Relaxed point defects in MgHf4N5 (I4/m)

Each is one defect in a periodic cell, named by the atoms that it adds and removes. Nearby atoms may have rearranged, and its site needn't be the most stable one. Unless it was free, the lattice is the bulk crystal's, which may come from another functional.

O in place of one N atom (Hf32Mg8N39O), relaxed in r2SCAN:
80
Lattice="-7.1146 7.1146 0 7.1146 0 8.9609 14.2291 14.2291 17.9218" pbc="T T T"
N -3.557 3.557 0
N -1.445 4.241 2.24
Hf -4.903 7.885 2.24
Hf 1.437 2.82 4.478
N 3.557 3.557 4.481
N 0.679 4.998 4.485
N -2.117 6.435 4.485
Mg 0 7.115 4.491
Hf -2.819 8.551 4.49
N 4.243 1.438 6.724
Mg 3.557 3.557 6.721
Hf 0.746 4.988 6.723
N 2.872 5.677 6.724
N 0 7.115 6.722
Hf 2.126 7.861 6.723
Hf -0.746 9.241 6.723
N -1.438 11.358 6.718
Mg 0 7.115 8.936
N 6.439 2.105 8.974
Hf 5.678 4.295 8.951
Hf 2.82 5.677 8.964
N 4.998 6.435 8.956
N 2.105 7.79 8.974
Hf 4.295 8.551 8.951
Hf 1.437 9.934 8.964
N 3.557 10.672 8.961
N 0.679 12.113 8.956
N 8.547 2.855 11.201
Hf 7.863 5.012 11.201
Hf 5.012 6.366 11.201
N 7.115 7.115 11.201
N 4.241 8.56 11.201
Hf 6.366 9.217 11.201
Mg 3.557 10.672 11.201
N 5.682 11.374 11.201
N 2.874 12.784 11.201
Hf 2.103 14.978 11.201
N 9.231 7.794 13.446
N 6.435 9.231 13.446
N 10.672 10.672 13.442
Hf 5.677 11.409 13.439
N 7.79 12.124 13.428
N 5.01 13.554 13.428
Hf 4.295 15.666 13.439
Hf 9.934 5.678 13.451
Hf 8.551 9.934 13.451
Mg 7.115 14.229 13.466
Hf 12.103 6.368 15.679
N 11.358 8.552 15.679
N 8.552 9.986 15.685
Mg 10.672 10.672 15.682
Hf 7.861 12.103 15.679
N 9.986 12.791 15.679
N 7.115 14.229 15.68
Hf 9.241 14.976 15.679
Hf 6.368 16.355 15.679
N 5.677 18.472 15.685
N 13.55 9.231 17.917
Hf 12.792 11.409 17.925
Hf 9.934 12.792 17.912
N 12.124 13.554 17.935
Mg 7.115 14.229 17.911
N 9.231 14.908 17.917
Hf 11.409 15.666 17.925
Hf 8.551 17.049 17.912
N 7.79 19.239 17.935
N 15.674 9.988 20.162
Hf 14.999 12.018 20.162
Hf 12.018 13.459 20.162
O 14.229 14.229 20.162
N 11.374 15.662 20.162
Hf 13.459 16.44 20.162
Mg 10.672 17.786 20.162
N 9.97 19.911 20.162
Hf 17.049 12.792 22.399
N 16.334 14.904 22.389
N 13.554 16.334 22.389
Hf 12.792 18.524 22.412
Hf 19.218 13.483 24.645
N 15.667 17.101 24.639

One N vacancy (Hf32Mg8N39), relaxed in r2SCAN:
79
Lattice="-7.1146 7.1146 0 7.1146 0 8.9609 14.2291 14.2291 17.9218" pbc="T T T"
N -1.459 4.239 2.245
Hf -4.989 7.871 2.227
Hf 1.429 2.817 4.473
N 0.695 4.991 4.483
N -2.118 6.433 4.475
Mg 0.001 7.12 4.493
Hf -2.813 8.551 4.48
N -3.558 10.669 4.478
N 4.247 1.432 6.717
Mg 3.553 3.552 6.711
Hf 0.746 4.984 6.724
N 2.862 5.687 6.722
N 0.008 7.112 6.718
Hf 2.125 7.871 6.734
Hf -0.739 9.265 6.745
N -1.459 11.353 6.715
N 6.42 2.089 8.961
Hf 5.629 4.27 8.961
Hf 2.839 5.676 8.961
N 4.979 6.438 8.961
Mg 7.104 7.114 8.961
N 2.116 7.809 8.961
Hf 4.286 8.559 8.961
Hf 1.424 9.962 8.961
N 8.555 2.857 11.22
Hf 7.851 4.994 11.225
Hf 5.009 6.369 11.19
N 7.113 7.12 11.216
N 4.241 8.552 11.208
Hf 6.373 9.231 11.192
Mg 3.546 10.679 11.192
N 5.687 11.363 11.204
N 2.877 12.797 11.211
Hf 2.11 14.96 11.186
Hf 9.938 5.677 13.427
N 9.246 7.799 13.441
N 6.426 9.238 13.445
Hf 8.543 9.932 13.449
N 10.671 10.669 13.444
N 7.81 12.105 13.439
N 4.997 13.547 13.447
Hf 4.302 15.665 13.442
Hf 5.684 11.412 13.451
Hf 12.123 6.369 15.693
N 11.355 8.552 15.674
N 8.555 9.972 15.663
Mg 10.661 10.679 15.691
Hf 7.851 12.109 15.658
N 9.991 12.797 15.671
N 7.113 14.234 15.667
Hf 9.225 14.96 15.697
Hf 6.373 16.346 15.691
N 5.687 18.477 15.679
N 13.554 9.234 17.922
N 10.693 10.667 17.922
Hf 12.775 11.401 17.922
Hf 9.975 12.811 17.922
N 12.11 13.53 17.922
Mg 14.228 14.228 17.922
N 9.229 14.916 17.922
Hf 11.413 15.66 17.922
Hf 8.557 17.04 17.922
N 10.664 17.789 17.922
N 7.803 19.221 17.922
Hf 13.49 16.38 20.138
N 15.666 9.988 20.167
Hf 14.975 12.098 20.158
Hf 12.093 13.483 20.161
N 14.237 14.226 20.164
N 11.361 15.661 20.166
Mg 10.667 17.781 20.172
N 9.976 19.917 20.16
Hf 17.053 12.792 22.416
Mg 14.23 14.235 22.39
N 16.36 14.914 22.403
N 13.541 16.353 22.399
Hf 12.798 18.527 22.392
Hf 19.207 13.483 24.644
N 15.666 17.103 24.638

One interstitial H atom (HHf16Mg4N20), relaxed in r2SCAN with the lattice free:
41
Lattice="-0.0161 14.2495 0.0075 0.0202 -21.3719 4.4824 7.1174 21.3663 0.0049" pbc="T T T"
N 3.551 10.68 0.005
Hf 4.323 15.662 0.033
H 5.659 14.94 1.166
N 1.423 -4.27 2.226
Hf 0.743 -2.14 2.234
N 2.889 -1.454 2.225
N 0.001 -0.019 2.228
Hf 2.128 0.739 2.231
N 1.411 2.867 2.232
Mg 3.553 3.559 2.233
Hf 0.747 4.993 2.23
N 2.878 5.654 2.233
Hf 4.993 6.367 2.205
Hf 2.146 7.846 2.246
N 4.261 8.557 2.25
Hf 6.381 9.212 2.228
Mg 3.57 10.671 2.234
N 5.7 11.37 2.215
Hf 4.987 13.525 2.22
Hf 6.35 16.317 2.208
N 5.688 18.468 2.235
N 0.117 -7.186 2.298
N 4.13 1.522 2.298
N 4.97 6.317 4.395
N 6.486 9.319 4.407
N 0.701 -16.392 4.469
Mg 0.027 -14.274 4.461
N 2.129 -13.569 4.469
Hf 1.462 -11.442 4.486
N 0.711 -9.275 4.476
Hf 2.842 -8.565 4.472
Mg 0.015 -7.139 4.473
N 2.152 -6.448 4.484
Hf 1.457 -4.319 4.46
N 3.569 -3.586 4.458
Hf 5.698 -2.829 4.46
Hf 2.83 -1.441 4.469
N 5.022 -0.708 4.46
Hf 4.306 1.394 4.46
N 6.449 2.114 4.463
Hf 5.687 4.271 4.467
